Relaxed surfaces of Zr4Co2N (Fd-3m)

Miller indices refer to the conventional cell with roughly a = 12.2 Å. A slab's termination, or an adsorbate's site, needn't be the most stable one. Unless it was free, the lattice is the bulk crystal's, which may come from another functional.

A (100) slab (16 Co, 8 N and 32 Zr atoms), relaxed in RPBE with the first 23 atoms held:
56
Lattice="8.6563 0 0 0 8.6563 0 0 0 26.4427" pbc="T T F"
Co 2.164 2.783 10.854
Co 2.164 5.873 10.854
N 0 0 11.291
N 4.328 0 11.291
Zr 0 4.328 11.291
Zr 4.328 4.328 11.291
Co 6.492 2.783 11.729
Co 6.492 5.873 11.729
Zr 6.492 0 12.023
Zr 0.565 1.599 12.822
Zr 3.763 1.599 12.822
Zr 0.565 7.057 12.822
Zr 3.763 7.057 12.822
Zr 2.164 4.328 13.621
Co 4.947 4.328 13.914
Co 8.037 4.328 13.914
N 2.164 2.164 14.352
Zr 6.492 2.164 14.352
N 2.164 6.492 14.352
Zr 6.492 6.492 14.352
Co 4.947 0 14.79
Co 8.037 0 14.79
Zr 2.164 0 15.083
Zr 6.492 0 7.613
Zr 2.164 2.361 8.141
Zr 2.164 6.295 8.141
Co 0.855 0 8.155
Co 3.473 0 8.155
N 6.492 2.077 8.306
N 6.492 6.579 8.306
Zr 6.492 4.328 8.657
Co 0.857 4.328 9.076
Co 3.471 4.328 9.076
Zr 4.868 1.641 9.707
Zr 8.116 1.641 9.707
Zr 4.868 7.015 9.707
Zr 8.116 7.015 9.707
Zr 2.164 0 10.496
Zr 0.57 2.732 15.869
Zr 3.758 2.732 15.869
Zr 0.57 5.924 15.869
Zr 3.758 5.924 15.869
Zr 6.492 4.328 16.71
Co 6.492 1.765 17.25
Co 6.492 6.891 17.25
Zr 4.459 0 17.327
Zr 8.526 0 17.327
N 4.339 4.328 17.418
N 8.646 4.328 17.418
Co 2.164 1.569 17.763
Co 2.164 7.088 17.763
Zr 2.164 4.328 18.062
Zr 4.786 2.738 18.842
Zr 8.199 2.738 18.842
Zr 4.786 5.918 18.842
Zr 8.199 5.918 18.842

A (100) slab (16 Co, 8 N and 32 Zr atoms), relaxed in RPBE with the first 28 atoms held:
56
Lattice="8.6563 0 0 0 8.6563 0 0 0 26.4427" pbc="T T F"
Zr 4.786 2.738 6.351
Zr 8.199 2.738 6.351
Zr 4.786 5.918 6.351
Zr 8.199 5.918 6.351
Zr 2.164 4.328 7.13
Co 2.164 1.569 7.43
Co 2.164 7.088 7.43
N 4.339 4.328 7.775
N 8.646 4.328 7.775
Zr 4.459 0 7.865
Zr 8.526 0 7.865
Co 6.492 1.765 7.943
Co 6.492 6.891 7.943
Zr 6.492 4.328 8.482
Zr 0.57 2.732 9.323
Zr 3.758 2.732 9.323
Zr 0.57 5.924 9.323
Zr 3.758 5.924 9.323
Zr 2.164 0 10.11
Co 4.947 0 10.403
Co 8.037 0 10.403
N 2.164 2.164 10.841
Zr 6.492 2.164 10.841
N 2.164 6.492 10.841
Zr 6.492 6.492 10.841
Co 4.947 4.328 11.279
Co 8.037 4.328 11.279
Zr 2.164 4.328 11.572
Zr 0.566 1.591 12.399
Zr 3.762 1.591 12.399
Zr 0.566 7.065 12.399
Zr 3.762 7.065 12.399
Zr 6.492 0 13.235
Co 6.492 2.601 13.431
Co 6.492 6.055 13.431
Zr 4.555 4.328 13.787
Zr 8.429 4.328 13.787
N 0.016 0 13.918
N 4.312 0 13.918
Co 2.164 2.929 14.293
Co 2.164 5.727 14.293
Zr 2.164 0 14.716
Zr 4.86 1.652 15.504
Zr 8.124 1.652 15.504
Zr 4.86 7.004 15.504
Zr 8.124 7.004 15.504
Co 0.818 4.328 16.017
Co 3.51 4.328 16.017
Zr 6.492 4.328 16.578
N 6.492 2.073 16.904
N 6.492 6.583 16.904
Co 0.9 0 17.027
Co 3.428 0 17.027
Zr 2.164 2.438 17.007
Zr 2.164 6.218 17.007
Zr 6.492 0 17.588

A (100) slab with O added as an adsorbate (16 Co, 8 N, 1 O and 32 Zr atoms), relaxed in RPBE with the first 28 atoms held:
57
Lattice="8.6563 0 0 0 8.6563 0 0 0 26.4427" pbc="T T F"
Zr 6.492 0 6.363
Co 0.855 0 6.905
Co 3.473 0 6.905
Zr 2.164 2.361 6.891
Zr 2.164 6.295 6.891
N 6.492 2.077 7.056
N 6.492 6.579 7.056
Zr 6.492 4.328 7.407
Co 0.857 4.328 7.826
Co 3.471 4.328 7.826
Zr 4.868 1.641 8.457
Zr 8.116 1.641 8.457
Zr 4.868 7.015 8.457
Zr 8.116 7.015 8.457
Zr 2.164 0 9.246
Co 2.164 2.783 9.604
Co 2.164 5.873 9.604
N 0 0 10.041
N 4.328 0 10.041
Zr 0 4.328 10.041
Zr 4.328 4.328 10.041
Co 6.492 2.783 10.479
Co 6.492 5.873 10.479
Zr 6.492 0 10.773
Zr 0.565 1.599 11.572
Zr 3.763 1.599 11.572
Zr 0.565 7.057 11.572
Zr 3.763 7.057 11.572
Zr 2.171 4.328 12.339
Co 5.039 4.328 12.637
Co 7.908 4.328 12.614
N 2.164 2.176 13.082
N 2.164 6.48 13.082
Zr 6.481 2.046 13.182
Zr 6.481 6.611 13.182
Co 8.152 0 13.382
Co 4.829 0 13.702
Zr 2.135 0 13.854
Zr 0.569 2.739 14.607
Zr 3.733 2.722 14.636
Zr 0.569 5.917 14.607
Zr 3.733 5.934 14.636
Zr 6.468 4.328 15.396
Zr 8.359 0 15.948
Co 6.26 1.686 15.946
Co 6.26 6.97 15.946
N 8.578 4.328 16.085
N 4.281 4.328 16.152
Zr 4.162 0 16.279
Co 1.902 1.563 16.463
Co 1.902 7.094 16.463
Zr 2.16 4.328 16.913
Zr 4.912 2.797 17.6
Zr 8.287 2.758 17.621
Zr 4.912 5.859 17.6
Zr 8.287 5.898 17.621
O 0.565 4.328 18.597

A (100) slab with O added as an adsorbate (16 Co, 8 N, 1 O and 32 Zr atoms), relaxed in RPBE with the first 28 atoms held:
57
Lattice="8.6563 0 0 0 8.6563 0 0 0 26.4427" pbc="T T F"
Zr 6.492 0 6.363
Co 0.855 0 6.905
Co 3.473 0 6.905
Zr 2.164 2.361 6.891
Zr 2.164 6.295 6.891
N 6.492 2.077 7.056
N 6.492 6.579 7.056
Zr 6.492 4.328 7.407
Co 0.857 4.328 7.826
Co 3.471 4.328 7.826
Zr 4.868 1.641 8.457
Zr 8.116 1.641 8.457
Zr 4.868 7.015 8.457
Zr 8.116 7.015 8.457
Zr 2.164 0 9.246
Co 2.164 2.783 9.604
Co 2.164 5.873 9.604
N 0 0 10.041
N 4.328 0 10.041
Zr 0 4.328 10.041
Zr 4.328 4.328 10.041
Co 6.492 2.783 10.479
Co 6.492 5.873 10.479
Zr 6.492 0 10.773
Zr 0.565 1.599 11.572
Zr 3.763 1.599 11.572
Zr 0.565 7.057 11.572
Zr 3.763 7.057 11.572
Zr 2.164 4.319 12.344
Co 5.028 4.441 12.624
Co 7.957 4.441 12.624
N 2.164 2.188 13.091
Zr 6.492 2.185 13.096
N 2.164 6.49 13.091
Zr 6.492 6.723 13.268
Co 4.828 0.094 13.475
Co 8.156 0.094 13.475
Zr 2.164 8.655 13.863
Zr 0.562 2.71 14.631
Zr 3.766 2.71 14.631
Zr 0.578 5.898 14.597
Zr 3.75 5.898 14.597
Zr 6.492 4.355 15.482
Co 6.492 1.773 15.78
Zr 4.504 8.626 16.047
Zr 8.48 8.626 16.047
Co 6.492 6.873 16.115
N 0 4.309 16.183
N 4.328 4.309 16.183
Co 2.164 1.458 16.442
Co 2.164 7.047 16.53
Zr 2.164 4.204 16.825
Zr 4.635 5.927 17.579
Zr 8.35 5.927 17.579
Zr 4.958 2.719 17.711
Zr 8.026 2.719 17.711
O 6.492 2.427 18.947

A (100) slab (16 Co, 8 N and 32 Zr atoms), relaxed in RPBE with the first 28 atoms held:
56
Lattice="8.6563 0 0 0 8.6563 0 0 0 26.4427" pbc="T T F"
Zr 6.492 0 6.363
Co 0.855 0 6.905
Co 3.473 0 6.905
Zr 2.164 2.361 6.891
Zr 2.164 6.295 6.891
N 6.492 2.077 7.056
N 6.492 6.579 7.056
Zr 6.492 4.328 7.407
Co 0.857 4.328 7.826
Co 3.471 4.328 7.826
Zr 4.868 1.641 8.457
Zr 8.116 1.641 8.457
Zr 4.868 7.015 8.457
Zr 8.116 7.015 8.457
Zr 2.164 0 9.246
Co 2.164 2.783 9.604
Co 2.164 5.873 9.604
N 0 0 10.041
N 4.328 0 10.041
Zr 0 4.328 10.041
Zr 4.328 4.328 10.041
Co 6.492 2.783 10.479
Co 6.492 5.873 10.479
Zr 6.492 0 10.773
Zr 0.565 1.599 11.572
Zr 3.763 1.599 11.572
Zr 0.565 7.057 11.572
Zr 3.763 7.057 11.572
Zr 2.164 4.328 12.325
Co 5.082 4.325 12.636
Co 7.902 4.325 12.636
N 2.164 2.181 13.082
N 2.164 6.474 13.082
Zr 6.492 1.982 13.224
Zr 6.492 6.67 13.222
Co 4.767 8.653 13.498
Co 8.217 8.653 13.498
Zr 2.164 0 13.84
Zr 0.573 2.742 14.596
Zr 3.755 2.742 14.596
Zr 0.574 5.915 14.597
Zr 3.755 5.915 14.597
Zr 6.492 4.327 15.403
Zr 4.381 0.001 16.093
Zr 8.603 0.001 16.093
Co 6.492 1.717 16.061
N 4.35 4.328 16.148
N 8.635 4.328 16.148
Co 6.492 6.939 16.061
Co 2.164 1.627 16.545
Co 2.164 7.03 16.546
Zr 2.164 4.328 16.796
Zr 4.787 2.742 17.575
Zr 8.197 2.742 17.575
Zr 4.786 5.914 17.575
Zr 8.198 5.914 17.575
